Relaxed structures from a DFT study of SiCl3N(CH3)2 adsorbed on Si-terminated tetragonal MoSi2(112)

They can include metastable forms and reference structures, such as a clean host or a free molecule. Learned potentials proposed many of the starting structures, and made any amorphous part.

A slab (C2Cl3H6Mo24NSi61), relaxed in rev-vdW-DF2 with the first 48 atoms held:
97
Lattice="12.8556 0 0 -3.222 9.6417 0 0 0 27.5" pbc="T T F"
Si 3.178 3.18 6
Si 9.606 3.18 6
Si -0.039 6.394 6
Si 6.389 6.394 6
Si 3.172 9.608 6
Si 9.6 9.608 6
Si 5.609 2.397 6.673
Si 12.036 2.397 6.673
Si 2.392 5.611 6.673
Si 8.82 5.611 6.673
Si -0.825 8.825 6.673
Si 5.603 8.825 6.673
Mo 1.581 1.583 7.321
Mo 8.009 1.583 7.321
Mo 4.793 4.797 7.321
Mo 11.22 4.797 7.321
Mo 1.576 8.011 7.321
Mo 8.004 8.011 7.321
Si 3.982 0.769 7.968
Si 10.41 0.769 7.968
Si 0.765 3.983 7.968
Si 7.193 3.983 7.968
Si 3.977 7.197 7.968
Si 10.404 7.197 7.968
Si 3.196 3.199 8.641
Si 9.624 3.199 8.641
Si -0.02 6.413 8.641
Si 6.407 6.413 8.641
Si 3.191 9.627 8.641
Si 9.619 9.627 8.641
Mo 5.597 2.385 9.289
Mo 12.024 2.385 9.289
Mo 2.38 5.599 9.289
Mo 8.808 5.599 9.289
Mo -0.836 8.813 9.289
Mo 5.591 8.813 9.289
Si 1.57 1.571 9.937
Si 7.997 1.571 9.937
Si 4.781 4.785 9.937
Si 11.209 4.785 9.937
Si 1.564 7.999 9.937
Si 7.992 7.999 9.937
Si 4 0.787 10.609
Si 10.428 0.787 10.609
Si 0.784 4.001 10.609
Si 7.212 4.001 10.609
Si 3.995 7.215 10.609
Si 10.423 7.215 10.609
Mo 3.188 3.189 11.263
Mo 9.62 3.192 11.269
Mo -0.025 6.4 11.257
Mo 6.4 6.406 11.265
Mo 3.184 9.617 11.263
Mo 9.608 9.619 11.259
Si 5.602 2.402 11.841
Si 8.822 5.621 11.831
Si 12.038 2.398 11.858
Si 2.391 5.615 11.855
Si -0.821 8.83 11.85
Si 5.605 8.829 11.859
Si 1.587 1.571 12.73
Si 8.017 1.571 12.729
Si 4.797 4.786 12.736
Si 11.238 4.796 12.721
Si 1.584 7.999 12.734
Si 8.014 8.008 12.733
Mo 4.021 0.805 13.174
Mo 10.45 0.808 13.177
Mo 0.803 4.02 13.171
Mo 7.227 4.018 13.155
Mo -2.414 7.227 13.165
Mo 4.021 7.235 13.172
Si 9.639 3.169 13.847
Si 0.006 6.375 13.847
Si 6.439 6.379 13.848
Si 9.642 9.585 13.847
Si 3.214 3.158 13.859
Si 3.212 9.584 13.859
Si -0.632 2.317 14.348
Si 5.803 2.322 14.303
Si 2.582 5.533 14.344
Si -0.657 8.749 14.329
Si 8.98 5.518 14.356
Si 5.764 8.768 14.354
H -1.75 6.007 16.231
H 9.408 7.689 16.243
N 9.049 5.629 16.544
H 10.733 4.308 16.636
H 7.707 7.296 16.611
C 10.488 5.353 16.867
C 8.749 7.063 16.864
Cl 8.419 2.601 17.063
Cl 6.029 4.992 17.112
Si 7.973 4.538 17.475
H 10.69 5.57 17.927
H 8.938 7.265 17.929
Cl 8.332 4.853 19.473

A slab (C2Cl3H6Mo24NSi61), relaxed in rev-vdW-DF2 with the first 48 atoms held:
97
Lattice="12.8556 0 0 -3.222 9.6417 0 0 0 27.5" pbc="T T F"
Si 3.178 3.18 6
Si 9.606 3.18 6
Si -0.039 6.394 6
Si 6.389 6.394 6
Si 3.172 9.608 6
Si 9.6 9.608 6
Si 5.609 2.397 6.673
Si 12.036 2.397 6.673
Si 2.392 5.611 6.673
Si 8.82 5.611 6.673
Si -0.825 8.825 6.673
Si 5.603 8.825 6.673
Mo 1.581 1.583 7.321
Mo 8.009 1.583 7.321
Mo 4.793 4.797 7.321
Mo 11.22 4.797 7.321
Mo 1.576 8.011 7.321
Mo 8.004 8.011 7.321
Si 3.982 0.769 7.968
Si 10.41 0.769 7.968
Si 0.765 3.983 7.968
Si 7.193 3.983 7.968
Si 3.977 7.197 7.968
Si 10.404 7.197 7.968
Si 3.196 3.199 8.641
Si 9.624 3.199 8.641
Si -0.02 6.413 8.641
Si 6.407 6.413 8.641
Si 3.191 9.627 8.641
Si 9.619 9.627 8.641
Mo 5.597 2.385 9.289
Mo 12.024 2.385 9.289
Mo 2.38 5.599 9.289
Mo 8.808 5.599 9.289
Mo -0.836 8.813 9.289
Mo 5.591 8.813 9.289
Si 1.57 1.571 9.937
Si 7.997 1.571 9.937
Si 4.781 4.785 9.937
Si 11.209 4.785 9.937
Si 1.564 7.999 9.937
Si 7.992 7.999 9.937
Si 4 0.787 10.609
Si 10.428 0.787 10.609
Si 0.784 4.001 10.609
Si 7.212 4.001 10.609
Si 3.995 7.215 10.609
Si 10.423 7.215 10.609
Mo 3.188 3.189 11.261
Mo 9.619 3.194 11.272
Mo -0.026 6.401 11.256
Mo 6.401 6.406 11.261
Mo 3.183 9.618 11.261
Mo 9.609 9.618 11.26
Si 8.824 5.62 11.837
Si 5.604 2.399 11.851
Si 12.037 2.399 11.852
Si 2.393 5.615 11.854
Si -0.821 8.83 11.851
Si 5.604 8.829 11.859
Si 1.587 1.571 12.731
Si 8.013 1.575 12.732
Si 4.794 4.785 12.738
Si 11.237 4.8 12.726
Si 1.581 8 12.733
Si 8.013 8.014 12.731
Mo 4.021 0.805 13.176
Mo 10.448 0.808 13.174
Mo 0.805 4.021 13.165
Mo 7.225 4.016 13.159
Mo -2.414 7.228 13.168
Mo 4.019 7.236 13.171
Si 0 6.379 13.847
Si 6.432 6.395 13.826
Si 3.211 3.165 13.856
Si 9.636 3.182 13.856
Si 3.207 9.597 13.853
Si 9.641 9.588 13.854
Si -0.648 2.332 14.33
Si 5.777 2.345 14.332
Si 2.556 5.551 14.345
Si -0.67 8.757 14.332
Si 8.944 5.554 14.369
Si 5.72 8.809 14.358
H 8.153 7.727 16.229
H 6.533 6.024 16.462
H 6.996 4.308 16.584
N 8.62 5.697 16.604
H 9.861 7.436 16.649
C 8.826 7.153 16.883
Cl -1.186 5.114 16.951
C 7.217 5.317 16.953
Cl 9.319 2.725 17.252
Si 9.774 4.688 17.52
H 8.598 7.377 17.937
H 7.061 5.372 18.044
Cl 9.575 5.125 19.516

A slab (C2Cl3H6Mo24NSi61), relaxed in rev-vdW-DF2 with the first 48 atoms held:
97
Lattice="12.8556 0 0 -3.222 9.6417 0 0 0 27.5" pbc="T T F"
Si 3.178 3.18 6
Si 9.606 3.18 6
Si -0.039 6.394 6
Si 6.389 6.394 6
Si 3.172 9.608 6
Si 9.6 9.608 6
Si 5.609 2.397 6.673
Si 12.036 2.397 6.673
Si 2.392 5.611 6.673
Si 8.82 5.611 6.673
Si -0.825 8.825 6.673
Si 5.603 8.825 6.673
Mo 1.581 1.583 7.321
Mo 8.009 1.583 7.321
Mo 4.793 4.797 7.321
Mo 11.22 4.797 7.321
Mo 1.576 8.011 7.321
Mo 8.004 8.011 7.321
Si 3.982 0.769 7.968
Si 10.41 0.769 7.968
Si 0.765 3.983 7.968
Si 7.193 3.983 7.968
Si 3.977 7.197 7.968
Si 10.404 7.197 7.968
Si 3.196 3.199 8.641
Si 9.624 3.199 8.641
Si -0.02 6.413 8.641
Si 6.407 6.413 8.641
Si 3.191 9.627 8.641
Si 9.619 9.627 8.641
Mo 5.597 2.385 9.289
Mo 12.024 2.385 9.289
Mo 2.38 5.599 9.289
Mo 8.808 5.599 9.289
Mo -0.836 8.813 9.289
Mo 5.591 8.813 9.289
Si 1.57 1.571 9.937
Si 7.997 1.571 9.937
Si 4.781 4.785 9.937
Si 11.209 4.785 9.937
Si 1.564 7.999 9.937
Si 7.992 7.999 9.937
Si 4 0.787 10.609
Si 10.428 0.787 10.609
Si 0.784 4.001 10.609
Si 7.212 4.001 10.609
Si 3.995 7.215 10.609
Si 10.423 7.215 10.609
Mo 3.186 3.191 11.257
Mo 9.616 3.191 11.262
Mo -0.026 6.407 11.263
Mo 6.399 6.403 11.262
Mo 3.186 9.615 11.258
Mo 9.613 9.619 11.266
Si -0.822 8.834 11.836
Si 5.613 2.401 11.851
Si 12.036 2.401 11.852
Si 2.394 5.613 11.858
Si 8.815 5.614 11.851
Si 5.603 8.829 11.856
Si 1.594 1.582 12.732
Si 8.015 1.571 12.738
Si 4.798 4.786 12.729
Si 11.223 4.785 12.729
Si 1.596 8.014 12.722
Si 8.008 8.001 12.736
Mo 4.019 0.8 13.167
Mo 10.454 0.808 13.169
Mo 0.807 4.023 13.171
Mo 7.231 4.02 13.176
Mo -2.417 7.23 13.162
Mo 4.014 7.234 13.171
Si 3.22 3.155 13.846
Si -0.002 6.386 13.822
Si 9.642 3.162 13.858
Si 6.425 6.375 13.857
Si -3.204 9.594 13.851
Si 3.216 9.593 13.852
Si -0.661 2.345 14.334
Si 5.761 2.331 14.332
Si 2.584 5.523 14.35
Si 9.002 5.546 14.33
Si 5.788 8.754 14.345
Si -0.665 8.738 14.368
H 1.479 8.045 16.248
H -0.188 6.392 16.465
H 4.364 0.111 16.643
H -1.917 6.816 16.591
N -0.565 8.469 16.607
C 0.885 8.714 16.89
Cl 2.013 1.867 16.96
C -0.911 7.059 16.959
Cl 9.296 9.12 17.239
Si -1.606 9.602 17.517
H 1.111 8.507 17.948
H -0.849 6.904 18.048
Cl -1.176 9.404 19.515

A slab (C2Cl3H6Mo24NSi61), relaxed in rev-vdW-DF2 with the first 48 atoms held:
97
Lattice="12.8556 0 0 -3.222 9.6417 0 0 0 27.5" pbc="T T F"
Si 3.178 3.18 6
Si 9.606 3.18 6
Si -0.039 6.394 6
Si 6.389 6.394 6
Si 3.172 9.608 6
Si 9.6 9.608 6
Si 5.609 2.397 6.673
Si 12.036 2.397 6.673
Si 2.392 5.611 6.673
Si 8.82 5.611 6.673
Si -0.825 8.825 6.673
Si 5.603 8.825 6.673
Mo 1.581 1.583 7.321
Mo 8.009 1.583 7.321
Mo 4.793 4.797 7.321
Mo 11.22 4.797 7.321
Mo 1.576 8.011 7.321
Mo 8.004 8.011 7.321
Si 3.982 0.769 7.968
Si 10.41 0.769 7.968
Si 0.765 3.983 7.968
Si 7.193 3.983 7.968
Si 3.977 7.197 7.968
Si 10.404 7.197 7.968
Si 3.196 3.199 8.641
Si 9.624 3.199 8.641
Si -0.02 6.413 8.641
Si 6.407 6.413 8.641
Si 3.191 9.627 8.641
Si 9.619 9.627 8.641
Mo 5.597 2.385 9.289
Mo 12.024 2.385 9.289
Mo 2.38 5.599 9.289
Mo 8.808 5.599 9.289
Mo -0.836 8.813 9.289
Mo 5.591 8.813 9.289
Si 1.57 1.571 9.937
Si 7.997 1.571 9.937
Si 4.781 4.785 9.937
Si 11.209 4.785 9.937
Si 1.564 7.999 9.937
Si 7.992 7.999 9.937
Si 4 0.787 10.609
Si 10.428 0.787 10.609
Si 0.784 4.001 10.609
Si 7.212 4.001 10.609
Si 3.995 7.215 10.609
Si 10.423 7.215 10.609
Mo 3.189 3.19 11.264
Mo 9.616 3.189 11.261
Mo -0.027 6.403 11.269
Mo 6.4 6.403 11.261
Mo 3.183 9.617 11.262
Mo 9.611 9.618 11.263
Si 2.391 5.617 11.847
Si 8.82 5.615 11.85
Si -0.828 8.835 11.834
Si 5.611 2.404 11.851
Si 12.034 2.405 11.852
Si 5.605 8.832 11.852
Si 1.59 1.572 12.729
Si 8.02 1.572 12.733
Si 4.805 4.785 12.727
Si 11.229 4.785 12.732
Si 1.591 7.997 12.729
Si 8.012 7.999 12.73
Mo 4.026 0.81 13.164
Mo 10.452 0.808 13.169
Mo 0.808 4.021 13.167
Mo 7.234 4.022 13.169
Mo -2.41 7.234 13.163
Mo 4.021 7.238 13.164
Si 3.22 3.149 13.863
Si 9.652 3.157 13.858
Si 0.001 6.353 13.883
Si 6.431 6.37 13.858
Si 3.215 9.582 13.861
Si 9.645 9.572 13.863
Si -0.599 2.292 14.33
Si 5.812 2.308 14.331
Si 2.609 5.52 14.314
Si 9.014 5.532 14.325
Si -0.594 8.719 14.287
Si 5.802 8.742 14.333
H -1.42 4.489 16.515
H 0.948 4.061 16.76
H 10.715 5.982 17.168
Cl 1.966 8.126 17.225
C -1.38 5.212 17.349
N -0.043 5.804 17.399
Cl -1.335 8.598 17.508
C 1.007 4.797 17.58
H 2.003 5.262 17.552
Si 0.233 7.367 18.011
H 11.229 4.675 18.285
H 0.895 4.261 18.541
Cl 0.426 7.437 20.061
